Relaxed structures from a DFT study of an interstitial O2 molecule in amorphous In-Ga-Zn oxide (In:Ga:Zn = 2:1:1)

They can include metastable forms and reference structures, such as a clean host or a free molecule. Learned potentials proposed many of the starting structures, and made any amorphous part.

A periodic cell (Ga18In36O99Zn18), relaxed in r2SCAN:
171
Lattice="13.0108 0 0 0 13.0108 0 0 0 13.0108" pbc="T T T"
O 6.077 9.741 0.048
In 12.206 0.558 0.069
O 5.733 2.262 0.117
O 9.079 7.27 0.232
Zn 7.927 5.61 0.329
Zn 3.719 3.112 0.377
O 11.706 6.985 0.457
O 6.523 6.974 0.732
O 12.634 4.182 0.792
Zn 10.55 10.417 0.875
In 1.378 10.742 0.882
Ga 7.191 1.32 0.957
O 6.904 12.527 1.069
O 4.291 4.751 1.173
Ga 0.163 5.902 1.161
O 3.362 9.715 1.292
Zn 10.806 3.438 1.404
O 9.286 4.81 1.39
Zn 2.482 7.82 1.5
Zn 0.757 2.668 1.586
O 0.644 8.803 1.563
O 12.281 11.11 1.657
O 2.727 2.342 1.905
In 3.268 0.323 2.024
O 12.497 1.065 2.028
In 10.229 6.998 2.059
O 1.652 6.208 2.262
O 8.19 1.887 2.364
In 6.611 7.665 2.624
O 10.365 9.26 2.645
Zn 6.517 11.47 2.572
O 2.014 11.733 2.64
Ga 12.035 12.526 2.825
Ga 4.808 4.765 2.92
O 12.002 6.121 2.899
Zn 12.404 9.502 2.894
O 10.196 12.144 2.886
O 4.741 12.132 3.043
In 8.472 3.934 3.128
O 5.966 9.573 3.144
O 6.402 3.904 3.179
O 8.447 6.813 3.247
In 3.554 10.302 3.316
Zn 9.111 0.63 3.38
O 10.503 3.283 3.351
O 0.749 3.402 3.415
O 5.089 6.553 3.452
O 2.83 8.292 3.751
Ga 9.643 10.58 3.844
In 0.794 6.988 3.943
Ga 2.385 2.837 4.011
O 7.894 11.253 4.057
O 2.855 0.983 4.243
In 12.088 4.352 4.21
O 3.825 4.005 4.271
O 12.812 12.165 4.403
O 0.038 8.804 4.585
Ga 4.121 7.473 4.737
Zn 6.396 2.813 4.799
Zn 1.677 12.442 4.776
O 6.387 0.909 4.871
Ga 6.654 9.871 4.893
Ga 8.716 7.008 5.091
In 4.592 12.887 5.084
O 8.299 3.614 5.228
O 8.24 8.857 5.23
O 9.483 0.584 5.299
O 3.229 11.166 5.28
O 10.386 6.443 5.457
O 10.413 10.599 5.526
O 0.101 5.767 5.558
O 5.292 8.688 5.605
In 9.943 2.507 5.894
O 2.05 3.199 5.939
O 7.306 6.221 5.918
O 5.975 11.256 5.944
O 11.808 3.283 6.033
In 7.655 12.696 5.995
In 11.804 12.08 6.137
O 4.012 6.413 6.248
Ga 0.679 9.098 6.267
In 3.805 4.345 6.542
O 5.759 3.369 6.589
O 2.439 8.826 6.684
O 1.04 12.938 6.713
Ga 11.588 6.673 6.812
O 4.011 0.486 7.019
In 9.188 9.588 6.986
In 4.181 10.152 7.023
In 0.469 4.222 7.108
In 5.986 7.247 7.134
In 7.535 4.536 7.177
O 12.847 10.492 7.167
In 2.227 1.563 7.262
O 0.014 7.766 7.425
O 8.609 11.517 7.561
O 11.252 0.242 7.75
O 8.957 2.84 7.767
O 10.413 8.107 7.814
O 7.026 0.639 7.875
In 5.278 1.794 8.007
O 2.238 5.261 8.034
In 2.803 7.257 8.011
O 11.888 5.316 8.144
O 7.521 8.565 8.088
O 3.624 2.977 8.307
O 4.691 8.384 8.344
O 0.857 2.611 8.439
O 5.967 5.538 8.377
In 1.143 11.716 8.403
O 8.904 5.504 8.474
Ga 9.982 12.277 8.605
O 5.571 10.845 8.708
O 2.918 10.721 8.812
Zn 12.481 1.367 8.944
Zn 8.855 7.315 8.925
In 12.063 9.037 8.859
Ga 8.016 1.805 9.039
In 10.242 4.109 9.195
Zn 7.147 12.009 9.155
O 10.675 10.696 9.272
Ga 6.284 9.205 9.407
O 8.918 0.263 9.726
Zn 12.754 5.93 9.846
O 0.484 10.228 9.844
O 0.511 0.014 9.911
O 6.232 2.171 9.901
In 2.684 3.946 9.897
O 2.229 7.774 9.997
Ga 4.341 11.563 9.957
O 3.49 0.19 10.051
O 11.369 2.466 10.053
Zn 5.723 6.046 10.19
O 8.74 3.025 10.346
Ga 2.238 9.61 10.378
O 7.644 10.44 10.402
O 12.14 7.651 10.499
O 0.895 4.648 10.643
O 6.223 7.884 10.706
O 9.157 8.077 10.698
O 3.871 5.506 10.9
O 5.912 12.421 10.894
O 11.058 5.041 10.955
In 9.706 10.138 11.017
O 3.959 10.128 11.101
Zn 12.53 11.46 11.111
In 9.881 1.401 11.321
In 1.954 0.65 11.498
In 4.845 1.091 11.519
O 3.305 2.612 11.505
Ga 2.619 6.732 11.519
In 7.072 3.16 11.593
In 12.455 3.535 11.712
In 10.492 6.839 11.72
O 10.942 12.599 11.723
O 6.699 5.149 11.853
O 1.665 9.528 12.145
O 11.486 9.876 12.167
In 7.506 8.358 12.306
In 7.065 11.449 12.326
O 8.064 1.412 12.36
In 12.988 8.393 12.435
O 0.667 1.981 12.486
O 0.745 12.196 12.525
O 1.162 6.609 12.616
Ga 4.311 9.351 12.746
O 3.782 7.542 12.799
O 10.935 2.329 12.862
Zn 5.025 5.952 12.915
O 8.806 10.318 12.918
O 3.513 0.145 12.962
